Relaxed structures: C2/m As2Te3(001) on Fm-3m ZrO2(111)

3 cells of As2Te3(001) on 8 of ZrO2(111), with [1-30] along [2-31]; the film is strained by +3.1% and −1.9% in the plane and −1.6% along its normal. The learned potential PET-MAD placed the film on the substrate, for up to three pairs of terminations. DFT then relaxed up to 6 Å on each side of the interface, with the rest of the substrate held and the rest of the film rigid, and the same atoms of each slab alone.

The strained slab of C2/m As2Te3(001) alone (36 As and 54 Te atoms), relaxed in r2SCAN+rVV10:
90
Lattice="-1.7963 9.3339 0 -8.9815 -3.1113 0 0 0 43.2" pbc="T T F"
As -6.805 -0.616 7.626
As -1.417 4.57 7.625
As -5.009 6.644 7.625
Te -1.978 -0.55 8.395
Te -5.571 1.525 8.396
Te -9.164 3.6 8.395
Te -9.096 -0.435 9.105
Te -3.707 4.75 9.105
Te -7.3 6.824 9.105
As -4.14 -0.14 10.339
As -7.733 1.935 10.339
As -2.343 7.12 10.34
Te -2.9 2.01 11.453
Te -6.493 4.084 11.454
Te -10.085 6.158 11.454
Te -6.427 0.045 12.053
Te -1.038 5.23 12.054
Te -4.63 7.304 12.054
As -1.587 0.142 13.16
As -5.179 2.216 13.16
As -8.772 4.29 13.16
Te -9.214 -0.671 14.614
Te -3.825 4.515 14.614
Te -7.418 6.589 14.614
Te -3.805 0.436 15.062
Te -7.398 2.51 15.062
Te -2.009 7.695 15.062
As -7.966 -2.651 16.062
As -2.577 2.535 16.062
As -6.17 4.609 16.062
As -6.33 0.244 17.3
As -9.922 2.318 17.3
As -4.534 7.503 17.3
Te -1.518 0.27 18.317
Te -5.11 2.344 18.317
Te -8.703 4.418 18.317
Te -5.087 -1.729 18.754
Te -8.679 0.345 18.754
Te -3.29 5.53 18.754
As -3.729 0.56 20.205
As -7.321 2.634 20.205
As -1.932 7.819 20.205
Te -7.86 -2.45 21.311
Te -2.471 2.735 21.311
Te -6.064 4.809 21.311
Te -6.046 0.735 21.898
Te -9.639 2.809 21.898
Te -4.25 7.994 21.898
As -1.19 0.83 22.992
As -4.782 2.904 22.992
As -8.375 4.978 22.992
Te -8.817 0.017 24.446
Te -3.428 5.202 24.446
Te -7.021 7.277 24.446
Te -3.408 1.123 24.894
Te -7.001 3.198 24.894
Te -10.593 5.272 24.894
As -7.569 -1.963 25.894
As -2.18 3.223 25.894
As -5.773 5.297 25.894
As -5.933 0.931 27.132
As -9.525 3.006 27.132
As -4.137 8.191 27.132
Te -1.121 0.958 28.149
Te -4.713 3.032 28.149
Te -8.306 5.106 28.149
Te -4.69 -1.042 28.585
Te -8.282 1.033 28.585
Te -2.893 6.218 28.585
As -3.332 1.247 30.037
As -6.924 3.321 30.037
As -10.517 5.396 30.037
Te -7.469 -1.755 31.13
Te -2.08 3.431 31.13
Te -5.673 5.505 31.13
Te -2.019 -0.606 31.763
Te -5.611 1.468 31.763
Te -9.204 3.542 31.763
As -0.755 1.563 32.859
As -4.348 3.637 32.859
As -7.94 5.711 32.859
Te -4.785 -1.253 34.176
Te -8.378 0.821 34.176
Te -2.989 6.006 34.176
Te -2.943 1.957 34.8
Te -6.536 4.031 34.8
Te -10.129 6.105 34.8
As -7.087 -1.093 35.599
As -1.698 4.092 35.599
As -5.291 6.167 35.599
